Relaxed structures from a DFT study of an O vacancy holding one H in amorphous Ga-Zn oxide (Ga:Zn = 1:5)

They can include metastable forms and reference structures, such as a clean host or a free molecule. Learned potentials proposed many of the starting structures, and made any amorphous part.

A periodic cell (Ga12HO77Zn60, charge +1), relaxed in r2SCAN:
150
Lattice="12.4148 0 0 0 12.4148 0 0 0 12.4148" pbc="T T T"
Ga 0.367 11.405 0.188
Zn 11.013 8.272 0.256
Zn 9.047 6.022 0.757
Zn 10.701 1.407 0.877
O 1.615 4.764 0.965
O 9.243 7.931 1.029
Zn 5.421 0.231 1.238
O 4.592 5.256 1.221
Zn 7.551 9.439 1.244
O 10.918 5.109 1.302
O 0.13 7.9 1.284
O 3.531 0.5 1.372
O 5.94 8.22 1.406
O 9.745 12.186 1.543
Zn 6.762 3.325 1.674
O 7.574 5.157 1.685
Zn 0.466 6.137 1.744
O 6.33 11.026 1.833
O 6.78 1.432 1.961
Zn 6.004 6.378 2.025
O 0.712 11.196 1.994
Ga 3.028 5.002 2.16
Zn 0.449 9.299 2.505
Zn 7.857 12.142 2.514
O 11.367 2.136 2.609
Zn 2.716 11.696 2.596
Ga 11.179 4.006 2.812
Zn 5.29 9.69 2.844
Zn 9.369 8.236 2.944
Zn 0.228 0.644 3.047
O 2.398 6.529 2.959
O 8.517 10.114 3.096
Zn 10.283 11.077 3.208
O 3.492 10.139 3.297
O 3.618 3.698 3.354
O 0.198 4.88 3.54
Zn 8.241 4.882 3.55
O 10.968 9.254 3.47
O 1.979 0.707 3.728
O 6.709 3.654 3.8
O 5.272 6.086 3.914
Zn 6.652 1.677 4.003
O 9.807 3.859 4.027
O 8.463 6.806 3.951
O 8.337 0.707 4.228
Zn 10.108 1.553 4.219
Ga 3.107 2.056 4.177
O 0.974 8.666 4.314
O 11.354 12.262 4.304
Ga 5.097 4.248 4.45
Zn 0.867 6.653 4.361
Zn 3.55 6.834 4.49
O 6.164 9.012 4.519
O 4.817 1.559 4.616
Zn 6.673 7.156 4.802
Zn 2.563 9.649 4.869
Zn 7.867 9.912 4.924
Ga 11.701 8.857 5.112
Zn 0.882 4.139 5.211
O 11.502 7.056 5.424
O 2.183 2.812 5.596
Zn 9.517 6.97 5.58
O 2.127 5.783 5.687
Zn 0.103 11.701 5.804
O 3.549 8.216 5.866
Zn 10.346 3.897 5.961
Zn 5.074 9.357 6.086
O 10.064 2.02 6.206
O 4.764 4.231 6.233
O 8.918 8.698 6.238
Zn 8.426 0.68 6.32
O 1.733 10.585 6.397
O 7.915 11.131 6.428
Zn 5 1.054 6.462
O 11.534 10.025 6.513
O 4.994 11.315 6.544
O 6.83 6.563 6.636
O 12.118 4.212 6.738
O 9.659 5.486 6.807
Zn 2.947 4.325 6.897
O 6.801 1.485 6.995
O 0.274 0.65 7.114
Zn 2.518 7.11 7.139
Zn 1.774 1.789 7.226
Zn 11.784 6.126 7.153
Zn 9.687 10.319 7.236
Zn 3.165 11.382 7.345
Zn 5.383 5.585 7.498
O 3.427 0.874 7.594
Ga 11.059 1.251 7.601
Zn 8.054 5.269 7.594
Zn 7.63 8.099 7.6
Ga 6.503 11.132 7.61
Zn 0.689 9.491 7.671
O 6.064 9.249 7.843
O 9.808 12.343 7.782
O 0.766 7.5 7.87
O 3.72 6.101 8.264
O 1.94 3.462 8.366
Zn 6.697 2.642 8.491
O 6.734 4.648 8.735
Zn 0.029 3.938 8.782
O 11.584 5.741 9.125
O 11.424 2.17 9.215
O 9.549 9.937 9.238
O 8.269 7.302 9.304
O 3.596 10.901 9.273
O 6.915 11.697 9.291
Zn 4.916 9.398 9.419
Zn 8.827 11.868 9.377
Zn 4.069 0.39 9.47
O 5.038 2.112 9.514
Zn 3.313 2.955 9.598
O 0.63 9.404 9.629
Ga 0.301 7.238 9.733
Zn 9.945 6.424 9.954
O 7.943 2.292 10.068
Zn 3.542 6.676 10.065
Zn 7.097 6.007 10.198
Zn 11.197 9.713 10.174
Zn 9.843 1.868 10.345
Zn 8.17 9.05 10.309
Zn 2.325 9.896 10.435
O 2.383 1.296 10.494
Zn 0.462 1.714 10.692
O 1.655 6.421 10.682
O 3.678 8.515 10.74
O 11.177 7.762 10.766
O 6.295 9.206 10.791
O 9.815 0.04 10.895
Zn 6.267 1.716 10.998
O 0.327 3.727 11.004
O 3.413 4.209 11.101
O 5.412 6.279 11.079
Zn 6.488 11.108 11.196
O 8.796 5.47 11.271
Zn 8.199 3.654 11.468
O 5.351 0.159 11.63
Ga 1.727 4.801 11.551
H 1.698 10.913 11.771
Ga 4.968 4.693 11.943
Zn 5.213 8.117 12.015
O 8.238 10.308 12.02
Zn 3.099 0.818 12.089
O 9.898 2.77 12.146
O 6.298 3.423 12.12
Zn 11.27 4.098 12.131
O 11.294 10.318 12.146
O 12.341 0.747 12.316
Ga 9.706 11.343 12.305

A periodic cell (Ga12HO77Zn60, charge +1), relaxed in HSE06:
150
Lattice="12.4148 0 0 0 12.4148 0 0 0 12.4148" pbc="T T T"
Ga 0.36 11.409 0.19
Zn 11.03 8.267 0.253
Zn 9.048 6.018 0.747
Zn 10.692 1.403 0.881
O 1.632 4.763 0.962
O 9.263 7.919 1.026
O 4.598 5.249 1.225
Zn 5.432 0.238 1.272
O 10.927 5.095 1.297
O 0.145 7.89 1.278
Zn 7.539 9.46 1.259
O 3.542 0.485 1.373
O 5.935 8.23 1.407
O 9.745 12.177 1.539
Zn 6.743 3.339 1.677
O 7.577 5.163 1.685
Zn 0.471 6.124 1.742
O 6.339 11.036 1.867
O 6.791 1.447 1.971
Zn 6.003 6.386 2.022
O 0.712 11.189 1.986
Ga 3.034 5.003 2.159
Zn 0.464 9.285 2.499
Zn 7.869 12.156 2.522
O 11.364 2.14 2.608
Zn 2.711 11.7 2.593
Ga 11.179 4.004 2.809
Zn 9.375 8.234 2.934
Zn 5.282 9.699 2.859
Zn 0.23 0.652 3.049
O 2.399 6.519 2.962
O 8.528 10.106 3.103
Zn 10.297 11.067 3.198
O 3.484 10.144 3.305
O 3.628 3.703 3.352
O 0.19 4.887 3.536
Zn 8.248 4.885 3.543
O 10.977 9.247 3.464
O 1.982 0.729 3.71
O 6.705 3.67 3.801
O 5.273 6.097 3.914
Zn 6.658 1.697 4.004
O 9.814 3.866 4.024
O 8.467 6.808 3.957
O 8.337 0.711 4.236
Zn 10.113 1.543 4.23
Ga 3.116 2.061 4.17
O 0.969 8.658 4.313
O 11.359 12.26 4.297
Ga 5.098 4.264 4.444
Zn 0.865 6.651 4.368
Zn 3.548 6.834 4.492
O 6.166 9.014 4.529
O 4.816 1.549 4.603
Zn 6.681 7.16 4.801
Zn 2.553 9.64 4.871
Zn 7.869 9.909 4.93
Ga 11.701 8.854 5.103
Zn 0.879 4.143 5.205
O 11.499 7.062 5.431
O 2.182 2.817 5.579
Zn 9.52 6.967 5.586
O 2.122 5.783 5.69
Zn 0.09 11.701 5.816
O 3.546 8.219 5.866
Zn 10.345 3.897 5.96
Zn 5.082 9.341 6.098
O 10.067 2.021 6.211
O 4.759 4.243 6.22
O 8.914 8.692 6.244
Zn 8.423 0.679 6.328
Zn 5.009 1.03 6.441
O 1.724 10.58 6.398
O 7.918 11.126 6.44
O 11.528 10.018 6.502
O 6.819 6.569 6.638
O 5.003 11.303 6.554
O 12.118 4.213 6.732
O 9.652 5.479 6.808
Zn 2.943 4.317 6.881
O 6.798 1.494 6.985
O 0.264 0.659 7.112
Zn 2.519 7.104 7.139
Zn 1.771 1.793 7.208
Zn 11.785 6.122 7.155
Zn 9.688 10.311 7.24
Zn 3.166 11.371 7.331
Zn 5.376 5.576 7.503
O 3.418 0.865 7.557
Ga 11.055 1.254 7.606
Zn 8.034 5.272 7.57
Zn 7.627 8.095 7.605
Ga 6.508 11.117 7.616
Zn 0.676 9.488 7.668
O 9.81 12.346 7.783
O 0.767 7.5 7.878
O 6.064 9.246 7.855
O 3.723 6.116 8.27
O 1.945 3.457 8.359
Zn 6.69 2.632 8.495
O 6.733 4.645 8.729
Zn 0.027 3.93 8.776
O 11.583 5.737 9.126
O 11.42 2.169 9.217
O 9.546 9.931 9.242
O 8.263 7.307 9.314
O 3.588 10.902 9.266
O 6.916 11.692 9.29
Zn 4.025 0.406 9.42
Zn 4.911 9.41 9.43
Zn 8.833 11.855 9.373
O 5.024 2.107 9.506
Zn 3.303 2.965 9.616
O 0.625 9.413 9.623
Ga 0.297 7.228 9.729
Zn 9.943 6.431 9.954
O 7.939 2.29 10.068
Zn 3.535 6.672 10.075
Zn 7.099 5.997 10.193
Zn 11.198 9.71 10.179
Zn 8.158 9.054 10.319
Zn 9.841 1.859 10.351
Zn 2.318 9.893 10.429
O 2.399 1.289 10.5
Zn 0.482 1.712 10.709
O 1.645 6.42 10.686
O 3.67 8.515 10.741
O 11.183 7.759 10.759
O 6.282 9.229 10.802
O 9.793 0.037 10.904
Zn 6.248 1.731 10.992
O 0.342 3.722 11.012
O 3.418 4.237 11.096
O 5.42 6.284 11.089
Zn 6.49 11.128 11.194
O 8.797 5.459 11.263
Zn 8.199 3.644 11.466
Ga 1.729 4.804 11.553
O 5.356 0.174 11.66
H 1.705 10.949 11.771
Ga 4.971 4.705 11.946
Zn 5.207 8.126 12.013
O 8.235 10.31 12.029
Zn 3.18 0.768 12.063
O 9.897 2.766 12.144
O 6.293 3.433 12.119
Zn 11.273 4.082 12.128
O 11.293 10.322 12.144
O 12.325 0.742 12.314
Ga 9.704 11.337 12.304

A periodic cell (Ga12HO77Zn60, net moment 1 μB), relaxed in r2SCAN:
150
Lattice="12.4148 0 0 0 12.4148 0 0 0 12.4148" pbc="T T T"
Ga 0.364 11.399 0.226
Zn 11 8.275 0.264
O 12.365 0.835 0.482
Zn 9.042 6.011 0.75
Zn 10.502 1.478 1
O 1.627 4.75 0.988
O 9.224 7.921 1.027
O 4.583 5.263 1.227
Zn 7.547 9.446 1.244
Zn 5.406 0.272 1.335
O 10.9 5.109 1.304
O 0.107 7.845 1.287
O 3.527 0.458 1.353
O 5.923 8.238 1.381
O 9.682 12.191 1.565
Zn 6.751 3.343 1.681
O 7.544 5.183 1.679
Zn 0.444 6.096 1.77
O 6.336 11.031 1.863
O 6.806 1.451 1.968
Zn 5.978 6.408 2.027
O 0.795 11.066 2.001
Ga 3.029 5.017 2.181
Zn 0.479 9.224 2.513
Zn 2.723 11.701 2.609
Zn 7.847 12.116 2.556
O 11.231 2.216 2.703
Zn 0.227 0.681 2.793
Ga 11.115 4.078 2.877
Zn 9.373 8.224 2.941
Zn 5.29 9.703 2.853
O 2.407 6.544 2.982
O 8.537 10.1 3.096
Zn 10.319 11.032 3.182
O 3.598 3.706 3.369
O 3.522 10.165 3.367
O 0.21 4.892 3.535
O 10.979 9.21 3.488
Zn 8.169 4.942 3.557
O 1.91 0.749 3.688
O 6.682 3.665 3.798
O 5.261 6.088 3.929
Zn 6.649 1.689 4.001
O 8.433 6.855 3.978
O 9.782 4.113 4.104
O 8.32 0.7 4.235
Zn 10.149 1.449 4.231
Ga 3.075 2.05 4.169
O 11.425 12.248 4.188
O 0.982 8.646 4.348
Zn 0.864 6.645 4.395
Ga 5.071 4.244 4.464
Zn 3.545 6.842 4.526
O 6.178 9.011 4.517
O 4.8 1.559 4.593
Zn 6.651 7.157 4.838
Zn 2.554 9.649 4.893
Zn 7.9 9.879 4.929
Ga 11.708 8.859 5.146
Zn 0.905 4.137 5.207
O 11.518 7.057 5.468
O 2.199 2.815 5.619
Zn 9.537 6.937 5.577
O 2.14 5.786 5.715
Zn 0.125 11.755 5.743
O 3.56 8.227 5.904
Zn 10.349 3.922 5.987
O 10.019 2.038 6.11
Zn 5.082 9.389 6.064
O 4.761 4.202 6.248
O 8.964 8.691 6.246
Zn 8.4 0.679 6.307
Zn 4.992 1.079 6.445
O 1.728 10.622 6.394
O 7.94 11.119 6.413
O 11.559 10.063 6.518
O 5.04 11.341 6.523
O 12.14 4.229 6.719
O 6.845 6.539 6.659
O 9.699 5.52 6.886
O 6.786 1.48 7.009
Zn 2.944 4.318 6.962
O 0.208 0.701 7.075
Zn 1.737 1.788 7.242
Zn 11.807 6.119 7.202
Zn 2.515 7.121 7.166
Zn 9.714 10.339 7.246
Zn 3.203 11.369 7.303
Zn 5.403 5.542 7.51
O 3.405 0.876 7.558
Ga 10.992 1.325 7.55
Zn 8.085 5.264 7.639
Zn 7.668 8.088 7.589
Ga 6.538 11.136 7.606
Zn 0.704 9.562 7.724
O 6.109 9.247 7.8
O 9.787 12.372 7.755
O 0.772 7.55 7.909
O 3.708 6.034 8.242
O 1.933 3.421 8.425
Zn 6.708 2.607 8.533
Zn 0.009 3.865 8.797
O 6.756 4.626 8.757
O 11.093 2.442 9
O 11.656 5.719 9.185
O 3.69 10.889 9.191
O 8.319 7.294 9.294
O 9.63 9.97 9.26
O 6.983 11.677 9.286
Zn 4.078 0.386 9.39
Zn 4.958 9.339 9.365
Zn 8.894 11.902 9.399
O 5.031 2.085 9.528
Zn 3.267 2.87 9.705
O 0.732 9.474 9.692
Ga 0.33 7.262 9.763
Zn 9.993 6.412 9.955
O 7.902 2.227 10.119
Zn 3.554 6.587 10.056
Zn 7.132 6.023 10.203
Zn 11.286 9.779 10.225
Zn 9.865 1.901 10.34
Zn 8.242 9.057 10.287
Zn 2.449 9.959 10.515
O 3.738 8.435 10.637
O 2.541 1.201 10.682
O 1.657 6.425 10.723
O 6.352 9.157 10.741
O 11.198 7.797 10.755
O 9.924 0.067 10.915
Zn 6.214 1.683 11.047
O 0.386 3.597 11.133
O 3.417 4.287 11.061
O 5.46 6.253 11.091
Zn 6.523 11.057 11.161
O 8.817 5.455 11.262
Zn 8.165 3.65 11.434
Zn 0.935 1.724 11.509
Ga 1.725 4.814 11.578
O 5.407 0.07 11.685
H 2.852 10.749 11.931
Ga 4.971 4.688 11.956
Zn 5.231 8.106 11.969
O 8.24 10.318 12.015
Zn 3.34 12.362 11.962
O 6.279 3.405 12.134
O 9.847 2.782 12.161
Zn 11.271 4.048 12.17
O 11.241 10.303 12.225
Ga 9.691 11.368 12.317

A periodic cell (Ga12HO77Zn60, net moment 1 μB), relaxed in HSE06:
150
Lattice="12.4148 0 0 0 12.4148 0 0 0 12.4148" pbc="T T T"
Ga 0.363 11.401 0.228
Zn 11.017 8.272 0.262
O 12.367 0.835 0.504
Zn 9.04 6.008 0.741
Zn 10.5 1.474 1.009
O 1.644 4.754 0.987
O 9.243 7.909 1.023
O 4.59 5.253 1.231
Zn 5.416 0.273 1.336
O 10.907 5.098 1.303
O 0.122 7.833 1.281
Zn 7.536 9.466 1.252
O 3.538 0.458 1.356
O 5.92 8.245 1.381
O 9.678 12.185 1.557
Zn 6.725 3.354 1.688
O 7.546 5.188 1.68
Zn 0.441 6.081 1.766
O 6.342 11.039 1.885
O 6.805 1.463 1.977
Zn 5.976 6.414 2.022
O 0.804 11.053 1.99
Ga 3.035 5.021 2.183
Zn 0.501 9.21 2.503
Zn 2.719 11.708 2.605
Zn 7.853 12.129 2.559
O 11.219 2.224 2.708
Zn 0.229 0.693 2.789
Ga 11.112 4.08 2.879
Zn 9.375 8.225 2.931
Zn 5.283 9.712 2.863
O 2.412 6.537 2.987
O 8.545 10.095 3.099
Zn 10.331 11.023 3.166
O 3.605 3.712 3.37
O 3.518 10.177 3.378
O 0.204 4.898 3.534
O 10.987 9.204 3.477
Zn 8.172 4.947 3.551
O 1.914 0.773 3.667
O 6.676 3.678 3.798
O 5.263 6.097 3.93
Zn 6.649 1.704 4.002
O 8.435 6.859 3.98
O 9.786 4.132 4.103
O 8.317 0.702 4.241
Zn 10.152 1.434 4.24
Ga 3.083 2.056 4.166
O 11.43 12.245 4.176
O 0.98 8.643 4.344
Zn 0.865 6.645 4.399
Ga 5.071 4.257 4.461
Zn 3.544 6.841 4.529
O 6.179 9.015 4.525
O 4.797 1.553 4.591
Zn 6.657 7.163 4.834
Zn 2.545 9.646 4.897
Zn 7.901 9.879 4.93
Ga 11.71 8.858 5.13
Zn 0.906 4.138 5.202
O 11.516 7.067 5.469
O 2.2 2.818 5.608
Zn 9.54 6.938 5.58
O 2.134 5.787 5.716
Zn 0.116 11.755 5.751
O 3.556 8.232 5.903
Zn 10.346 3.923 5.983
O 10.024 2.038 6.112
Zn 5.089 9.379 6.074
O 4.755 4.215 6.237
O 8.959 8.687 6.248
Zn 8.396 0.68 6.314
Zn 4.997 1.058 6.436
O 1.727 10.622 6.401
O 7.941 11.115 6.42
O 11.557 10.057 6.5
O 5.044 11.331 6.537
O 12.138 4.233 6.71
O 6.832 6.545 6.658
O 9.692 5.516 6.883
O 6.785 1.493 7.001
Zn 2.941 4.315 6.954
O 0.203 0.711 7.069
Zn 1.742 1.788 7.231
Zn 11.806 6.12 7.197
Zn 2.517 7.116 7.164
Zn 9.717 10.331 7.244
Zn 3.205 11.366 7.31
Zn 5.397 5.534 7.514
O 3.404 0.87 7.551
Ga 10.99 1.326 7.55
Zn 8.067 5.271 7.612
Zn 7.665 8.085 7.591
Ga 6.543 11.12 7.608
Zn 0.694 9.557 7.717
O 6.107 9.244 7.809
O 9.792 12.372 7.75
O 0.774 7.549 7.912
O 3.708 6.042 8.245
O 1.934 3.417 8.421
Zn 6.701 2.6 8.54
Zn 0.001 3.862 8.778
O 6.757 4.626 8.75
O 11.092 2.434 9
O 11.652 5.719 9.18
O 3.688 10.891 9.197
O 8.313 7.297 9.3
O 9.631 9.961 9.259
O 6.993 11.668 9.278
Zn 4.052 0.398 9.385
Zn 4.957 9.351 9.379
Zn 8.907 11.884 9.39
O 5.021 2.091 9.527
Zn 3.256 2.874 9.721
O 0.723 9.478 9.681
Ga 0.326 7.253 9.756
Zn 9.991 6.418 9.956
O 7.899 2.229 10.122
Zn 3.547 6.584 10.061
Zn 7.135 6.011 10.198
Zn 11.288 9.777 10.234
Zn 9.859 1.892 10.34
Zn 8.236 9.056 10.294
Zn 2.442 9.95 10.505
O 3.733 8.43 10.637
O 2.547 1.196 10.692
O 1.646 6.417 10.719
O 11.205 7.793 10.75
O 6.346 9.172 10.751
O 9.92 0.06 10.915
Zn 6.198 1.7 11.045
O 3.419 4.298 11.066
O 5.466 6.251 11.098
O 0.399 3.59 11.156
Zn 6.534 11.072 11.153
O 8.818 5.444 11.257
Zn 8.168 3.638 11.444
Zn 0.943 1.719 11.526
Ga 1.727 4.814 11.582
O 5.419 0.078 11.692
H 2.845 10.735 11.941
Ga 4.972 4.695 11.957
Zn 5.226 8.111 11.966
O 8.241 10.32 12.02
Zn 3.355 12.355 11.972
O 6.276 3.415 12.138
O 9.85 2.773 12.16
Zn 11.27 4.034 12.172
O 11.238 10.305 12.227
Ga 9.691 11.364 12.313

A periodic cell (Ga12HO77Zn60, charge -1), relaxed in r2SCAN:
150
Lattice="12.4148 0 0 0 12.4148 0 0 0 12.4148" pbc="T T T"
Ga 0.569 11.243 0.061
Zn 10.989 8.281 0.266
O 12.402 0.721 0.465
Zn 9.051 6.002 0.749
Zn 10.56 1.425 0.944
O 1.636 4.741 0.974
O 9.217 7.906 1.043
O 4.597 5.251 1.237
O 10.903 5.08 1.283
O 0.084 7.819 1.3
Zn 7.542 9.465 1.265
Zn 5.426 0.334 1.372
O 3.541 0.517 1.372
O 5.908 8.262 1.398
O 9.673 12.176 1.559
Zn 6.763 3.37 1.674
O 7.545 5.201 1.698
Zn 0.435 6.071 1.755
O 0.834 11.031 1.947
O 6.343 11.065 1.894
O 6.828 1.502 2.017
Zn 5.974 6.427 2.026
Ga 3.031 5.006 2.174
Zn 0.484 9.224 2.489
Zn 2.733 11.7 2.571
Zn 7.857 12.144 2.556
Zn 0.247 0.57 2.666
O 11.235 2.191 2.663
Ga 11.111 4.043 2.855
Zn 5.295 9.728 2.866
O 2.401 6.532 2.97
Zn 9.368 8.21 2.95
O 8.529 10.081 3.111
Zn 10.316 11.013 3.151
O 3.59 3.7 3.372
O 3.528 10.18 3.376
O 0.202 4.873 3.519
O 10.979 9.199 3.475
Zn 8.168 4.952 3.577
O 1.887 0.731 3.679
O 6.684 3.688 3.837
O 5.25 6.093 3.929
Zn 6.672 1.718 4.046
O 8.418 6.861 4.003
Ga 3.065 2.024 4.149
O 9.785 4.108 4.088
O 11.445 12.221 4.144
O 8.336 0.688 4.245
Zn 10.183 1.415 4.204
O 0.98 8.628 4.335
Zn 0.848 6.629 4.379
Ga 5.057 4.244 4.474
Zn 3.529 6.839 4.514
O 6.161 9.023 4.543
O 4.796 1.568 4.597
Zn 6.631 7.165 4.845
Zn 2.542 9.648 4.88
Zn 7.887 9.888 4.94
Ga 11.71 8.852 5.131
Zn 0.898 4.118 5.186
O 11.493 7.05 5.45
O 2.195 2.803 5.605
Zn 9.517 6.953 5.608
O 2.131 5.771 5.698
Zn 0.133 11.75 5.704
O 3.542 8.22 5.892
Zn 10.34 3.91 5.972
O 10.04 2.019 6.081
Zn 5.053 9.388 6.087
Zn 8.395 0.671 6.31
O 4.741 4.23 6.258
O 8.924 8.692 6.28
Zn 4.983 1.069 6.449
O 1.71 10.608 6.384
O 7.904 11.116 6.438
O 11.54 10.057 6.498
O 5.011 11.342 6.554
O 12.134 4.219 6.702
O 6.818 6.556 6.67
O 6.789 1.559 6.929
O 9.674 5.499 6.878
Zn 2.925 4.309 6.955
O 0.209 0.678 7.061
Zn 1.724 1.787 7.23
Zn 11.803 6.106 7.189
Zn 2.499 7.112 7.151
Zn 9.704 10.33 7.256
Zn 3.159 11.369 7.33
Ga 10.995 1.312 7.532
Zn 5.373 5.57 7.53
O 3.39 0.88 7.553
Zn 8.062 5.286 7.65
Zn 7.609 8.108 7.618
Ga 6.505 11.105 7.636
Zn 0.686 9.542 7.716
O 9.774 12.372 7.755
O 0.748 7.514 7.859
O 6.03 9.242 7.853
O 3.686 6.065 8.266
O 1.935 3.412 8.426
Zn 6.705 2.643 8.484
Zn 0.009 3.868 8.796
O 6.726 4.661 8.769
O 11.102 2.436 8.973
O 11.641 5.713 9.176
O 3.57 10.919 9.225
O 8.293 7.311 9.306
O 9.595 9.97 9.264
O 6.955 11.703 9.29
Zn 4.036 0.402 9.4
Zn 4.838 9.414 9.435
Zn 8.87 11.899 9.402
O 5.047 2.087 9.484
Zn 3.284 2.875 9.713
Ga 0.32 7.295 9.748
O 0.683 9.373 9.663
O 7.939 2.283 10.047
Zn 9.979 6.407 9.955
Zn 3.516 6.667 10.066
Zn 7.101 6.056 10.226
Zn 11.259 9.748 10.23
Zn 9.885 1.89 10.317
Zn 8.197 9.067 10.309
O 1.624 6.398 10.7
O 3.634 8.486 10.713
O 2.645 1.205 10.754
O 11.166 7.767 10.767
O 6.295 9.206 10.751
Zn 2.319 10.119 10.758
O 9.879 0.07 10.926
Zn 6.263 1.745 10.995
O 0.425 3.534 11.142
O 3.433 4.286 11.063
O 5.43 6.311 11.108
Zn 6.516 11.087 11.202
O 8.793 5.476 11.263
Zn 8.2 3.659 11.409
Zn 1.025 1.656 11.584
Ga 1.731 4.794 11.558
O 5.568 0.184 11.765
Ga 4.98 4.722 11.947
H 3.686 10.666 11.919
Zn 5.151 8.19 12
O 8.245 10.297 12.025
Zn 3.474 12.276 11.997
O 9.87 2.764 12.139
O 6.311 3.458 12.112
Zn 11.314 4.003 12.17
O 11.241 10.273 12.21
Ga 9.72 11.336 12.316

A periodic cell (Ga12HO77Zn60, charge -1), relaxed in HSE06:
150
Lattice="12.4148 0 0 0 12.4148 0 0 0 12.4148" pbc="T T T"
Ga 0.573 11.245 0.073
Zn 11.007 8.28 0.266
O 12.402 0.718 0.464
Zn 9.05 6 0.74
Zn 10.564 1.418 0.948
O 1.654 4.75 0.974
O 9.238 7.895 1.041
O 4.605 5.24 1.242
O 10.913 5.07 1.283
O 0.101 7.813 1.298
Zn 7.53 9.486 1.273
Zn 5.436 0.331 1.37
O 3.551 0.51 1.376
O 5.905 8.27 1.399
O 9.671 12.17 1.551
Zn 6.735 3.382 1.681
O 7.549 5.205 1.697
Zn 0.435 6.061 1.751
O 6.35 11.072 1.918
O 6.825 1.513 2.024
Zn 5.975 6.432 2.019
O 0.831 11.03 1.954
Ga 3.039 5.011 2.176
Zn 0.501 9.215 2.486
Zn 2.729 11.707 2.577
Zn 7.864 12.163 2.555
Zn 0.248 0.576 2.677
O 11.231 2.194 2.665
Ga 11.114 4.041 2.854
Zn 9.37 8.211 2.942
Zn 5.288 9.738 2.877
O 2.405 6.527 2.974
O 8.537 10.076 3.113
Zn 10.325 11.006 3.14
O 3.598 3.708 3.373
O 3.523 10.189 3.389
O 0.197 4.879 3.518
O 10.985 9.195 3.47
Zn 8.176 4.953 3.569
O 1.893 0.756 3.664
O 6.678 3.701 3.835
O 5.251 6.104 3.928
Zn 6.669 1.732 4.044
O 8.421 6.861 4.005
Ga 3.074 2.033 4.148
O 9.791 4.112 4.081
O 11.441 12.218 4.145
O 8.332 0.694 4.25
Zn 10.182 1.407 4.212
O 0.977 8.625 4.335
Zn 0.848 6.63 4.385
Ga 5.059 4.263 4.468
Zn 3.529 6.842 4.516
O 4.792 1.556 4.592
O 6.162 9.026 4.551
Zn 6.639 7.17 4.841
Zn 2.534 9.646 4.886
Zn 7.887 9.889 4.942
Ga 11.71 8.85 5.12
Zn 0.899 4.121 5.183
O 11.491 7.058 5.451
O 2.196 2.807 5.597
Zn 9.518 6.953 5.611
O 2.128 5.772 5.698
Zn 0.117 11.748 5.722
O 3.541 8.225 5.892
Zn 10.338 3.913 5.966
O 10.043 2.021 6.086
Zn 5.062 9.378 6.097
O 4.738 4.239 6.246
Zn 8.391 0.672 6.314
O 8.919 8.689 6.28
Zn 4.988 1.049 6.438
O 1.707 10.608 6.39
O 7.906 11.113 6.444
O 11.537 10.048 6.487
O 5.015 11.334 6.563
O 12.132 4.224 6.693
O 6.806 6.562 6.668
O 6.786 1.561 6.929
Zn 2.924 4.305 6.946
O 9.667 5.494 6.874
O 0.202 0.689 7.06
Zn 2.504 7.106 7.15
Zn 1.729 1.787 7.221
Zn 11.804 6.109 7.186
Zn 9.705 10.323 7.256
Zn 3.161 11.368 7.331
O 3.389 0.875 7.545
Ga 10.991 1.314 7.534
Zn 5.369 5.558 7.532
Zn 8.045 5.296 7.626
Zn 7.606 8.106 7.619
Ga 6.509 11.095 7.637
Zn 0.68 9.533 7.71
O 9.777 12.373 7.752
O 0.754 7.511 7.86
O 6.032 9.243 7.86
O 3.689 6.07 8.267
O 1.935 3.41 8.421
Zn 6.697 2.631 8.493
Zn 0.001 3.868 8.775
O 6.728 4.657 8.761
O 11.102 2.43 8.976
O 11.638 5.718 9.17
O 3.566 10.918 9.221
O 8.286 7.31 9.309
O 9.595 9.96 9.264
O 6.962 11.693 9.285
Zn 4.011 0.408 9.395
Zn 4.836 9.425 9.447
Zn 8.88 11.881 9.394
O 5.035 2.091 9.485
Zn 3.273 2.878 9.726
Ga 0.318 7.293 9.743
O 0.67 9.364 9.654
Zn 9.977 6.414 9.957
O 7.934 2.283 10.054
Zn 3.509 6.657 10.071
Zn 7.102 6.042 10.22
Zn 11.259 9.743 10.24
Zn 9.876 1.882 10.317
Zn 8.189 9.065 10.315
O 1.614 6.391 10.697
O 3.628 8.476 10.709
O 2.644 1.201 10.754
O 11.171 7.761 10.766
O 6.29 9.218 10.757
Zn 2.314 10.109 10.751
O 9.874 0.062 10.924
Zn 6.244 1.762 10.997
O 3.433 4.296 11.069
O 5.436 6.309 11.116
O 0.437 3.533 11.163
Zn 6.521 11.099 11.195
O 8.795 5.464 11.257
Zn 8.202 3.647 11.419
Zn 1.026 1.657 11.587
Ga 1.733 4.797 11.563
O 5.578 0.192 11.771
Ga 4.98 4.728 11.949
H 3.724 10.658 11.891
Zn 5.144 8.2 11.996
O 8.245 10.299 12.03
Zn 3.48 12.275 12.008
O 9.873 2.756 12.138
O 6.307 3.467 12.116
Zn 11.311 3.994 12.168
O 11.24 10.276 12.21
Ga 9.72 11.331 12.311
